Relaxed structures from a DFT study of a vacancy of Al paired with O in place of N at the 180° domain wall on (10-10) in wurtzite AlN

They can include metastable forms and reference structures, such as a clean host or a free molecule. Learned potentials proposed many of the starting structures, and made any amorphous part.

The defect with the wall at one place (Al107N107O, charge -2), relaxed in r2SCAN+rVV10:
215
Lattice="9.9454 0 0 0 9.3111 0 -0.0006 1.5534 24.2525" pbc="T T T"
N 2.721 2.243 0.947
Al 4.64 2.243 0.935
N 7.692 2.244 0.947
Al 9.611 2.243 0.939
N 2.722 5.347 0.949
Al 4.641 5.347 0.939
N 7.691 5.347 0.948
Al 9.61 5.347 0.945
N 7.692 8.45 0.947
N 2.721 8.45 0.947
Al 4.64 8.45 0.935
Al 9.611 8.45 0.939
N 0.249 0.691 1.822
Al 2.136 0.691 1.794
N 5.221 0.691 1.819
Al 7.109 0.691 1.793
N 0.249 3.794 1.824
Al 2.137 3.794 1.795
N 5.221 3.794 1.821
Al 7.109 3.795 1.794
N 0.249 6.899 1.824
Al 2.137 6.899 1.795
N 5.221 6.899 1.821
Al 7.109 6.899 1.794
N 2.726 0.691 3.605
Al 4.622 0.691 3.603
N 7.698 0.691 3.605
Al 9.595 0.691 3.605
N 2.726 3.795 3.606
Al 4.622 3.794 3.605
N 7.698 3.795 3.606
Al 9.595 3.794 3.607
N 2.726 6.899 3.606
Al 4.622 6.899 3.605
N 7.698 6.899 3.606
Al 9.595 6.899 3.607
N 0.239 2.243 4.502
Al 2.135 2.243 4.488
N 5.212 2.243 4.5
Al 7.108 2.243 4.488
N 0.239 5.347 4.501
Al 2.135 5.347 4.487
N 5.212 5.346 4.5
Al 7.108 5.347 4.488
N 0.239 8.451 4.501
Al 2.135 8.451 4.487
N 5.212 8.451 4.5
Al 7.108 8.451 4.487
N 2.733 2.243 6.286
Al 4.621 2.243 6.298
N 7.705 2.243 6.286
Al 9.593 2.243 6.298
N 2.733 5.347 6.285
Al 4.621 5.346 6.297
N 7.705 5.347 6.286
Al 9.593 5.347 6.297
N 2.733 8.451 6.285
Al 4.621 8.451 6.297
N 7.705 8.451 6.286
Al 9.593 8.451 6.297
N 0.23 0.691 7.159
Al 2.15 0.691 7.156
N 5.203 0.691 7.159
Al 7.122 0.691 7.156
N 0.23 3.795 7.158
Al 2.15 3.795 7.155
N 5.203 3.795 7.159
Al 7.123 3.795 7.156
N 0.231 6.899 7.156
Al 2.151 6.899 7.154
N 5.203 6.899 7.157
Al 7.123 6.899 7.155
Al 0.33 0.691 9.043
N 2.251 0.691 9.027
Al 5.303 0.691 9.043
N 7.223 0.691 9.028
Al 0.33 3.796 9.043
N 2.251 3.795 9.027
Al 5.303 3.795 9.043
N 7.223 3.795 9.028
Al 0.331 6.899 9.04
N 2.251 6.899 9.026
Al 5.303 6.899 9.041
N 7.223 6.899 9.027
Al 2.831 2.243 9.902
N 4.719 2.243 9.901
Al 7.802 2.243 9.904
N 9.69 2.243 9.897
Al 2.831 5.348 9.902
N 4.718 5.348 9.898
Al 7.803 5.348 9.902
N 9.691 5.349 9.896
N 4.718 8.45 9.898
N 9.691 8.449 9.897
Al 2.831 8.45 9.903
Al 7.803 8.45 9.902
Al 0.341 2.244 11.706
N 2.236 2.243 11.684
Al 5.312 2.244 11.713
N 7.209 2.244 11.689
N 2.238 5.349 11.686
Al 5.313 5.349 11.708
N 7.208 5.348 11.686
Al 0.343 5.351 11.706
Al 0.343 8.447 11.706
N 2.238 8.449 11.686
Al 5.313 8.449 11.708
N 7.208 8.45 11.686
Al 2.816 3.793 12.602
N 4.717 3.8 12.577
Al 7.801 3.796 12.6
N 9.697 3.802 12.568
Al 2.82 6.899 12.603
N 4.719 6.899 12.582
Al 7.794 6.899 12.601
N 9.692 6.899 12.582
Al 2.816 10.005 12.602
N 4.717 9.998 12.577
Al 7.801 10.002 12.599
N 9.697 9.996 12.568
Al 0.323 3.798 14.391
N 2.207 3.784 14.371
Al 5.316 3.798 14.388
N 7.212 3.802 14.373
Al 0.329 6.899 14.405
N 2.226 6.899 14.375
Al 5.299 6.899 14.399
N 7.198 6.899 14.372
Al 0.323 10 14.391
N 2.207 10.014 14.371
Al 5.316 10 14.388
N 7.212 9.996 14.373
O 9.568 2.244 14.98
N 4.745 2.244 15.219
Al 2.832 2.244 15.31
Al 7.762 2.244 15.308
Al 2.803 5.337 15.296
N 4.704 5.344 15.266
Al 7.786 5.349 15.298
N 9.681 5.336 15.264
Al 7.786 8.449 15.298
Al 2.803 8.461 15.296
N 4.704 8.455 15.266
N 9.681 8.462 15.264
N 2.487 2.244 17.052
Al 5.202 2.244 17.082
N 7.153 2.244 17.06
Al 0.318 5.306 17.104
Al 5.297 5.347 17.085
N 2.228 5.353 17.064
N 7.177 5.357 17.057
N 2.228 8.446 17.064
N 7.177 8.441 17.057
Al 0.318 8.493 17.104
Al 5.298 8.452 17.085
N 9.701 6.9 17.942
Al 2.782 3.769 17.95
N 4.718 3.83 17.991
Al 7.828 3.783 17.96
N 9.621 3.931 18.043
Al 2.8 6.899 17.959
N 4.7 6.899 17.97
Al 7.814 6.899 17.951
N 9.621 9.869 18.042
Al 2.782 10.03 17.95
N 4.718 9.969 17.991
Al 7.828 10.016 17.96
Al 0.313 3.787 19.709
Al 0.316 6.9 19.74
Al 0.313 10.013 19.709
N 2.227 3.799 19.773
Al 5.3 3.799 19.757
N 7.182 3.791 19.78
N 2.224 6.9 19.763
Al 5.305 6.9 19.752
N 7.207 6.9 19.757
N 2.227 10.001 19.773
Al 5.3 10 19.757
N 7.182 10.008 19.78
Al 2.81 2.244 20.63
Al 7.801 2.244 20.634
Al 2.813 5.345 20.635
Al 7.815 5.339 20.626
Al 2.813 8.454 20.635
Al 7.815 8.461 20.626
N 4.706 2.244 20.667
N 9.688 2.244 20.676
N 4.712 5.356 20.67
N 9.7 5.357 20.691
N 4.712 8.444 20.67
N 9.7 8.442 20.691
Al 0.342 2.244 22.437
Al 5.316 2.244 22.439
Al 5.319 5.35 22.442
Al 0.346 5.351 22.449
Al 0.345 8.449 22.449
Al 5.319 8.45 22.442
N 2.231 2.244 22.457
N 7.202 2.244 22.46
N 7.205 5.35 22.452
N 2.235 5.35 22.46
N 2.235 8.45 22.46
N 7.205 8.45 22.452
Al 2.818 3.795 23.3
N 4.738 3.797 23.326
Al 7.794 3.797 23.299
N 9.713 3.796 23.334
Al 2.821 6.9 23.304
N 4.741 6.9 23.331
Al 7.798 6.9 23.299
N 9.716 6.9 23.345
Al 2.818 10.004 23.3
N 4.738 10.003 23.326
Al 7.794 10.003 23.299
N 9.713 10.004 23.334

The defect with the wall at one place (Al107N107O, charge -2), relaxed in r2SCAN+rVV10:
215
Lattice="9.9454 0 0 0 9.3111 0 -0.0006 1.5534 24.2525" pbc="T T T"
N 2.717 2.242 0.935
Al 4.636 2.242 0.95
N 7.689 2.242 0.935
Al 9.609 2.242 0.948
N 2.717 5.345 0.937
N 7.689 5.345 0.936
N 2.717 8.449 0.937
N 7.689 8.449 0.936
Al 4.636 5.345 0.952
Al 9.609 5.345 0.951
Al 4.636 8.449 0.952
Al 9.609 8.45 0.951
N 0.249 0.692 1.805
Al 2.137 0.69 1.811
N 5.221 0.691 1.807
Al 7.109 0.69 1.811
N 0.249 3.791 1.805
Al 2.137 3.793 1.811
N 5.221 3.792 1.807
Al 7.109 3.793 1.811
N 0.25 6.897 1.805
Al 2.138 6.897 1.812
N 5.221 6.897 1.809
Al 7.109 6.897 1.81
N 2.732 0.691 3.594
Al 4.627 0.691 3.617
N 7.702 0.691 3.595
Al 9.597 0.694 3.614
N 2.732 3.793 3.594
Al 4.627 3.792 3.617
N 7.702 3.792 3.595
Al 9.597 3.789 3.615
N 2.731 6.897 3.598
Al 4.628 6.897 3.622
N 7.704 6.897 3.592
Al 9.599 6.897 3.615
N 0.247 2.242 4.491
Al 2.146 2.242 4.51
N 5.221 2.242 4.491
Al 7.12 2.242 4.512
N 0.243 5.338 4.476
Al 2.139 5.344 4.508
N 5.223 5.341 4.486
Al 7.124 5.348 4.511
Al 7.124 8.447 4.511
N 0.243 8.456 4.476
Al 2.139 8.45 4.508
N 5.223 8.454 4.486
N 2.742 2.242 6.28
Al 4.641 2.242 6.308
N 7.714 2.242 6.284
Al 9.611 2.242 6.314
N 2.728 5.339 6.282
Al 4.623 5.343 6.297
Al 9.616 5.343 6.3
N 7.733 5.357 6.28
N 7.733 8.438 6.28
N 2.728 8.456 6.282
Al 4.624 8.452 6.297
Al 9.616 8.452 6.3
O 0.371 6.897 6.891
N 5.195 6.898 7.128
N 0.258 0.679 7.173
Al 2.154 0.692 7.207
N 5.236 0.687 7.175
Al 7.137 0.68 7.205
N 0.258 3.805 7.173
Al 2.154 3.792 7.207
N 5.236 3.797 7.175
Al 7.137 3.804 7.205
Al 2.177 6.898 7.217
Al 7.108 6.898 7.219
Al 9.621 0.649 9.012
N 2.762 0.7 8.966
Al 4.642 0.69 8.994
N 7.712 0.696 8.973
N 2.762 3.784 8.966
Al 4.642 3.795 8.994
N 7.712 3.788 8.973
Al 9.621 3.836 9.012
N 2.786 6.898 8.969
Al 4.737 6.898 8.991
N 7.453 6.898 8.961
N 0.239 2.242 9.851
Al 2.126 2.242 9.861
N 5.239 2.242 9.879
Al 7.14 2.242 9.869
N 5.221 5.311 9.9
Al 2.111 5.359 9.869
Al 7.158 5.373 9.859
Al 2.111 8.436 9.869
Al 7.158 8.423 9.859
N 5.221 8.484 9.9
N 0.318 5.212 9.951
N 0.318 8.584 9.951
Al 9.624 2.242 11.65
Al 9.626 5.356 11.618
Al 9.626 8.44 11.618
N 2.732 2.242 11.666
Al 4.634 2.242 11.661
N 7.715 2.242 11.673
Al 4.639 5.343 11.666
N 7.713 5.343 11.682
N 2.758 5.351 11.689
N 2.758 8.445 11.689
Al 4.639 8.453 11.666
N 7.713 8.453 11.682
Al 2.124 3.804 12.535
Al 7.127 3.797 12.544
Al 2.139 6.898 12.543
Al 7.13 6.898 12.539
Al 2.124 9.992 12.535
Al 7.127 9.999 12.544
N 0.239 3.785 12.6
N 5.227 3.786 12.579
N 0.251 6.898 12.585
N 5.233 6.898 12.576
N 0.239 10.011 12.6
N 5.227 10.01 12.579
Al 4.623 6.898 14.348
Al 9.598 6.898 14.347
N 2.734 3.793 14.361
Al 4.62 3.793 14.352
N 7.704 3.792 14.369
Al 9.594 3.792 14.358
N 2.737 6.898 14.369
N 7.708 6.898 14.367
N 2.734 10.003 14.361
Al 4.62 10.004 14.352
N 7.704 10.004 14.369
Al 9.593 10.005 14.358
Al 2.141 2.243 15.208
N 5.198 2.243 15.241
Al 7.118 2.243 15.214
N 0.225 5.346 15.243
Al 2.145 5.345 15.208
N 5.201 5.346 15.236
Al 7.121 5.347 15.21
N 0.225 8.45 15.243
Al 7.121 8.449 15.21
Al 2.145 8.451 15.208
N 5.201 8.45 15.236
N 0.223 2.243 15.254
Al 0.329 2.243 17.107
N 2.248 2.243 17.11
Al 5.298 2.243 17.101
N 7.217 2.243 17.111
Al 0.328 5.346 17.101
N 2.247 5.346 17.108
Al 5.3 5.346 17.097
N 7.218 5.346 17.108
Al 0.328 8.45 17.1
N 2.247 8.451 17.108
Al 5.3 8.45 17.097
N 7.218 8.45 17.108
Al 2.83 3.795 17.956
N 4.718 3.795 17.982
Al 7.803 3.795 17.957
N 9.69 3.795 17.986
Al 2.83 6.898 17.954
N 4.718 6.898 17.98
Al 7.803 6.898 17.955
N 9.691 6.898 17.984
Al 2.83 10.002 17.956
N 4.718 10.001 17.982
Al 7.803 10.002 17.957
N 9.69 10.001 17.986
Al 0.344 3.795 19.768
N 2.241 3.795 19.768
Al 5.317 3.795 19.766
N 7.213 3.795 19.768
Al 0.344 6.899 19.767
N 2.241 6.899 19.767
Al 5.317 6.899 19.765
N 7.213 6.899 19.767
Al 0.344 10.001 19.768
N 2.241 10.002 19.768
Al 5.317 10.002 19.766
N 7.213 10.002 19.768
Al 2.831 2.243 20.649
Al 7.804 2.243 20.649
Al 2.831 5.347 20.649
Al 7.804 5.347 20.649
Al 2.831 8.45 20.649
Al 7.804 8.45 20.649
N 4.728 2.243 20.661
N 9.7 2.243 20.663
N 4.728 5.347 20.661
N 9.7 5.347 20.663
N 4.728 8.45 20.662
N 9.7 8.45 20.663
N 2.234 2.243 22.447
N 7.206 2.243 22.447
N 2.234 5.347 22.447
N 7.206 5.347 22.446
N 2.234 8.45 22.447
N 7.206 8.45 22.447
Al 0.346 2.243 22.459
Al 5.318 2.243 22.458
Al 0.346 5.347 22.459
Al 5.318 5.347 22.458
Al 0.346 8.45 22.46
Al 5.319 8.45 22.459
Al 2.817 3.795 23.316
N 4.736 3.795 23.318
Al 7.788 3.795 23.316
N 9.708 3.795 23.317
Al 2.817 6.899 23.317
N 4.736 6.899 23.32
Al 7.789 6.898 23.317
N 9.709 6.898 23.32
Al 2.817 10.002 23.317
N 4.736 10.002 23.32
Al 7.789 10.002 23.317
N 9.709 10.002 23.319

The defect with the wall at one place (Al107N107O, charge -2), relaxed in r2SCAN+rVV10:
215
Lattice="9.9454 0 0 0 9.3111 0 -0.0006 1.5534 24.2525" pbc="T T T"
N 2.717 2.242 0.939
Al 4.637 2.242 0.945
N 7.689 2.242 0.938
Al 9.609 2.242 0.946
N 2.717 5.346 0.939
Al 4.637 5.346 0.945
N 7.689 5.346 0.938
Al 9.609 5.347 0.946
N 2.717 8.45 0.939
Al 4.637 8.45 0.946
N 7.689 8.45 0.938
Al 9.609 8.45 0.947
N 0.247 0.69 1.812
Al 2.135 0.691 1.804
N 5.219 0.69 1.812
Al 7.107 0.69 1.804
N 0.247 3.794 1.81
Al 2.135 3.794 1.804
N 5.219 3.794 1.81
Al 7.107 3.794 1.802
N 0.247 6.898 1.812
Al 2.135 6.898 1.805
N 5.219 6.898 1.812
Al 7.107 6.898 1.804
N 2.726 0.691 3.598
Al 4.622 0.69 3.614
N 7.698 0.691 3.597
Al 9.595 0.691 3.614
N 2.726 3.794 3.597
Al 4.622 3.794 3.611
N 7.698 3.794 3.595
Al 9.595 3.794 3.61
N 2.726 6.898 3.598
Al 4.622 6.898 3.614
N 7.698 6.898 3.597
Al 9.595 6.898 3.614
N 0.24 2.244 4.488
Al 2.136 2.243 4.498
N 5.212 2.244 4.489
Al 7.108 2.243 4.495
N 0.24 5.344 4.488
Al 2.136 5.346 4.498
N 5.212 5.345 4.489
Al 7.108 5.345 4.496
N 0.24 8.45 4.491
Al 2.137 8.45 4.498
N 5.213 8.45 4.492
Al 7.109 8.45 4.497
N 2.735 2.243 6.28
Al 4.622 2.244 6.304
N 7.708 2.245 6.276
Al 9.596 2.246 6.303
N 2.735 5.346 6.28
Al 4.622 5.345 6.304
N 7.708 5.343 6.276
Al 9.596 5.343 6.303
N 2.737 8.45 6.28
Al 4.625 8.45 6.309
N 7.709 8.45 6.278
Al 9.596 8.45 6.308
N 0.234 0.697 7.139
N 5.213 0.695 7.143
N 0.234 6.892 7.139
N 5.213 6.893 7.143
Al 2.146 0.69 7.165
Al 7.132 0.693 7.163
N 0.233 3.794 7.152
Al 2.15 3.794 7.169
N 5.204 3.794 7.15
Al 7.123 3.794 7.165
Al 2.146 6.899 7.165
Al 7.132 6.896 7.163
Al 0.321 0.694 9.045
N 2.222 0.68 9.026
Al 5.312 0.695 9.042
N 7.227 0.698 9.023
N 2.244 3.795 9.028
N 7.215 3.795 9.023
Al 0.32 6.895 9.045
N 2.222 6.909 9.026
Al 5.312 6.894 9.042
N 7.227 6.891 9.023
Al 0.325 3.795 9.059
Al 5.293 3.795 9.052
O 9.558 8.45 9.579
N 4.742 8.45 9.843
Al 2.812 2.232 9.916
N 4.702 2.239 9.892
Al 7.795 2.245 9.917
N 9.68 2.232 9.89
N 4.702 5.35 9.892
Al 7.795 5.344 9.917
Al 2.812 5.357 9.916
N 9.68 5.357 9.89
Al 2.841 8.45 9.93
Al 7.765 8.45 9.924
Al 0.324 2.201 11.733
N 2.231 2.249 11.689
Al 5.303 2.243 11.714
N 7.181 2.253 11.681
N 2.231 5.341 11.689
Al 5.303 5.347 11.714
N 7.18 5.337 11.681
Al 0.324 5.388 11.733
N 2.493 8.45 11.676
Al 5.204 8.45 11.71
N 7.154 8.45 11.682
Al 2.8 3.795 12.584
N 4.702 3.795 12.594
Al 7.813 3.795 12.575
N 9.701 3.795 12.566
Al 2.781 6.926 12.574
N 4.72 6.863 12.615
Al 7.827 6.912 12.582
Al 2.781 9.975 12.574
N 4.72 10.038 12.615
Al 7.827 9.989 12.582
N 9.623 0.821 12.662
N 9.622 6.768 12.662
Al 0.312 6.909 14.33
Al 0.312 9.992 14.33
Al 0.315 3.795 14.364
N 2.222 3.795 14.388
Al 5.305 3.795 14.376
N 7.205 3.795 14.381
N 2.225 6.896 14.398
Al 5.3 6.895 14.38
N 7.181 6.904 14.403
N 2.225 10.005 14.398
Al 5.3 10.006 14.38
N 7.181 9.997 14.403
Al 2.806 2.24 15.265
Al 7.808 2.234 15.256
N 4.708 2.251 15.293
N 9.696 2.252 15.313
N 4.708 5.339 15.293
N 9.696 5.338 15.313
Al 2.806 5.35 15.265
Al 7.808 5.356 15.256
Al 2.803 8.451 15.259
N 4.703 8.451 15.29
Al 7.794 8.451 15.263
N 9.684 8.451 15.299
Al 0.336 2.246 17.066
N 2.236 2.245 17.088
Al 5.31 2.245 17.06
N 7.206 2.245 17.078
Al 0.336 5.344 17.067
N 2.236 5.345 17.088
Al 5.31 5.346 17.06
N 7.206 5.346 17.078
Al 0.333 8.451 17.055
N 2.232 8.451 17.085
Al 5.307 8.451 17.057
N 7.203 8.451 17.085
Al 2.826 3.795 17.959
N 4.724 3.795 17.981
Al 7.801 3.795 17.952
N 9.696 3.795 17.993
Al 2.823 6.9 17.955
N 4.722 6.898 17.977
Al 7.798 6.898 17.952
N 9.695 6.899 17.984
Al 2.823 10.002 17.955
N 4.722 10.003 17.977
Al 7.798 10.004 17.952
N 9.695 10.002 17.984
Al 0.341 3.795 19.761
N 2.241 3.795 19.772
Al 5.315 3.795 19.755
N 7.212 3.795 19.768
Al 0.34 6.9 19.755
N 2.24 6.899 19.769
Al 5.314 6.899 19.752
N 7.212 6.898 19.767
Al 0.34 10.002 19.755
N 2.24 10.003 19.769
Al 5.314 10.003 19.752
N 7.212 10.004 19.767
Al 2.833 2.243 20.645
Al 7.805 2.244 20.643
Al 2.833 5.348 20.645
Al 7.805 5.347 20.643
Al 2.832 8.451 20.643
Al 7.805 8.451 20.641
N 4.728 2.243 20.664
N 9.7 2.242 20.668
N 4.728 5.348 20.664
N 9.7 5.348 20.668
N 4.728 8.451 20.662
N 9.7 8.451 20.666
N 7.207 2.244 22.449
N 7.207 5.347 22.449
N 2.235 8.451 22.449
N 7.207 8.451 22.448
Al 0.347 2.243 22.454
N 2.235 2.243 22.45
Al 5.319 2.243 22.451
Al 0.347 5.348 22.454
N 2.235 5.348 22.45
Al 5.319 5.348 22.451
Al 0.347 8.451 22.452
Al 5.319 8.451 22.45
Al 2.818 3.796 23.311
N 4.738 3.795 23.322
Al 7.791 3.795 23.31
N 9.711 3.795 23.323
Al 2.818 6.9 23.311
N 4.738 6.9 23.322
Al 7.791 6.9 23.31
N 9.711 6.9 23.323
Al 2.819 10.003 23.311
N 4.738 10.003 23.322
Al 7.791 10.003 23.31
N 9.711 10.003 23.324

The defect with the wall at one place (Al107N107O, charge -2), relaxed in r2SCAN+rVV10:
215
Lattice="9.9454 0 0 0 9.3111 0 -0.0006 1.5534 24.2525" pbc="T T T"
N 2.711 2.242 0.937
Al 4.631 2.242 0.946
N 7.684 2.242 0.939
Al 9.604 2.242 0.946
N 2.711 5.346 0.937
Al 4.631 5.346 0.946
N 7.683 5.346 0.939
Al 9.604 5.346 0.946
N 2.711 8.449 0.938
Al 4.631 8.449 0.947
N 7.684 8.449 0.939
Al 9.603 8.449 0.946
N 0.24 0.69 1.812
Al 2.128 0.69 1.803
N 5.213 0.69 1.814
Al 7.101 0.69 1.806
N 0.24 3.794 1.81
Al 2.128 3.794 1.803
N 5.213 3.794 1.813
Al 7.101 3.794 1.806
N 0.24 6.897 1.812
Al 2.128 6.897 1.803
N 5.213 6.897 1.814
Al 7.101 6.897 1.806
N 2.716 0.691 3.596
Al 4.611 0.69 3.614
N 7.688 0.69 3.6
Al 9.583 0.691 3.611
N 2.716 3.794 3.596
Al 4.611 3.794 3.613
N 7.687 3.794 3.601
Al 9.583 3.794 3.608
N 2.716 6.897 3.596
Al 4.611 6.897 3.614
N 7.688 6.898 3.6
Al 9.583 6.897 3.611
N 0.228 2.244 4.488
Al 2.127 2.243 4.501
N 5.201 2.243 4.493
Al 7.099 2.241 4.507
N 0.228 5.344 4.488
Al 2.127 5.345 4.501
N 5.201 5.345 4.493
Al 7.099 5.347 4.507
N 0.229 8.449 4.487
Al 2.128 8.449 4.5
N 5.2 8.449 4.494
Al 7.099 8.449 4.506
N 2.714 2.242 6.28
Al 4.613 2.242 6.302
N 7.684 2.24 6.29
Al 9.583 2.247 6.295
N 2.714 5.346 6.28
Al 4.613 5.346 6.303
N 7.684 5.348 6.29
Al 9.583 5.341 6.295
N 2.714 8.45 6.279
Al 4.614 8.45 6.305
N 7.685 8.45 6.287
Al 9.583 8.449 6.293
N 0.223 0.696 7.157
Al 2.118 0.689 7.189
N 5.202 0.693 7.178
Al 7.099 0.685 7.208
N 0.228 3.794 7.174
Al 2.125 3.794 7.19
N 5.201 3.794 7.179
Al 7.096 3.794 7.197
N 0.223 6.892 7.157
Al 2.118 6.899 7.189
N 5.202 6.895 7.178
Al 7.099 6.904 7.208
N 2.696 0.688 8.961
Al 4.585 0.687 8.994
N 7.72 0.67 8.987
Al 9.598 0.699 8.978
N 2.725 3.794 8.964
Al 4.613 3.794 9.001
N 7.698 3.794 8.97
Al 9.589 3.794 9.001
N 2.696 6.901 8.961
Al 4.585 6.902 8.994
N 7.72 6.918 8.987
Al 9.598 6.889 8.978
O 0.316 8.45 9.578
N 0.228 2.233 9.829
N 5.194 2.235 9.836
N 0.228 5.355 9.828
N 5.194 5.353 9.836
N 5.191 8.45 9.796
Al 2.14 2.241 9.855
Al 7.12 2.235 9.865
Al 2.14 5.348 9.855
Al 7.12 5.354 9.865
Al 2.123 8.45 9.919
Al 7.074 8.45 9.91
N 2.696 8.45 11.613
Al 5.305 2.242 11.746
N 7.204 2.249 11.716
N 2.247 2.251 11.706
N 2.247 5.338 11.706
Al 5.305 5.347 11.746
N 7.204 5.34 11.716
Al 5.058 8.45 11.712
N 7.096 8.45 11.748
Al 0.312 2.202 11.751
Al 0.312 5.386 11.751
Al 2.818 3.795 12.575
N 4.707 3.795 12.597
Al 7.825 3.795 12.571
N 9.703 3.794 12.567
N 4.709 6.842 12.636
N 9.644 6.795 12.648
Al 2.803 6.905 12.568
Al 7.84 6.932 12.566
Al 2.803 9.995 12.568
Al 7.84 9.968 12.566
N 4.709 10.058 12.636
N 9.644 10.104 12.647
Al 0.318 6.913 14.326
Al 0.318 9.988 14.326
Al 0.328 3.795 14.365
N 2.233 3.795 14.383
Al 5.316 3.795 14.383
N 7.214 3.795 14.383
N 2.23 6.901 14.387
Al 5.321 6.895 14.385
N 7.198 6.901 14.405
N 2.23 10 14.387
Al 5.321 10.006 14.385
N 7.199 9.999 14.404
Al 2.815 2.237 15.259
N 4.717 2.25 15.296
Al 7.816 2.234 15.254
N 9.706 2.25 15.306
N 4.717 5.34 15.296
N 9.706 5.339 15.306
Al 2.815 5.352 15.259
Al 7.816 5.355 15.254
Al 2.813 8.45 15.256
N 4.713 8.45 15.29
Al 7.803 8.45 15.262
N 9.693 8.45 15.298
Al 0.342 2.245 17.063
N 2.242 2.244 17.082
Al 5.317 2.245 17.062
N 7.213 2.245 17.079
Al 0.342 5.345 17.063
N 2.242 5.346 17.082
Al 5.317 5.345 17.062
N 7.213 5.345 17.079
Al 0.34 8.45 17.054
N 2.24 8.45 17.082
Al 5.314 8.45 17.057
N 7.209 8.45 17.087
Al 2.831 3.795 17.955
N 4.728 3.795 17.982
Al 7.807 3.795 17.952
N 9.702 3.795 17.989
Al 2.829 6.899 17.953
N 4.727 6.898 17.977
Al 7.804 6.898 17.952
N 9.701 6.899 17.982
Al 2.829 10.002 17.953
N 4.727 10.003 17.977
Al 7.804 10.003 17.952
N 9.701 10.002 17.982
Al 0.344 3.795 19.758
N 2.244 3.795 19.769
Al 5.317 3.795 19.755
N 7.215 3.795 19.768
Al 0.343 6.899 19.754
N 2.243 6.899 19.767
Al 5.316 6.899 19.752
N 7.215 6.898 19.767
Al 0.343 10.002 19.754
N 2.243 10.003 19.767
Al 5.316 10.002 19.752
N 7.215 10.003 19.767
Al 2.834 2.243 20.643
Al 7.807 2.243 20.643
Al 2.834 5.347 20.643
Al 7.807 5.347 20.643
Al 2.833 8.451 20.642
Al 7.806 8.451 20.641
N 4.729 2.243 20.664
N 9.702 2.242 20.667
N 4.729 5.347 20.664
N 9.702 5.348 20.667
N 4.729 8.451 20.663
N 9.702 8.451 20.665
N 2.234 2.243 22.448
N 7.206 2.243 22.449
N 2.234 5.347 22.448
N 7.206 5.347 22.449
N 2.234 8.451 22.448
N 7.206 8.451 22.448
Al 0.345 2.243 22.453
Al 5.318 2.243 22.452
Al 0.345 5.347 22.453
Al 5.318 5.347 22.452
Al 0.345 8.451 22.452
Al 5.318 8.451 22.451
Al 2.816 3.795 23.309
N 4.736 3.795 23.323
Al 7.788 3.795 23.311
N 9.708 3.795 23.324
Al 2.816 6.899 23.309
N 4.736 6.899 23.323
Al 7.788 6.899 23.31
N 9.708 6.899 23.324
Al 2.816 10.002 23.31
N 4.736 10.002 23.323
Al 7.788 10.002 23.31
N 9.708 10.002 23.324
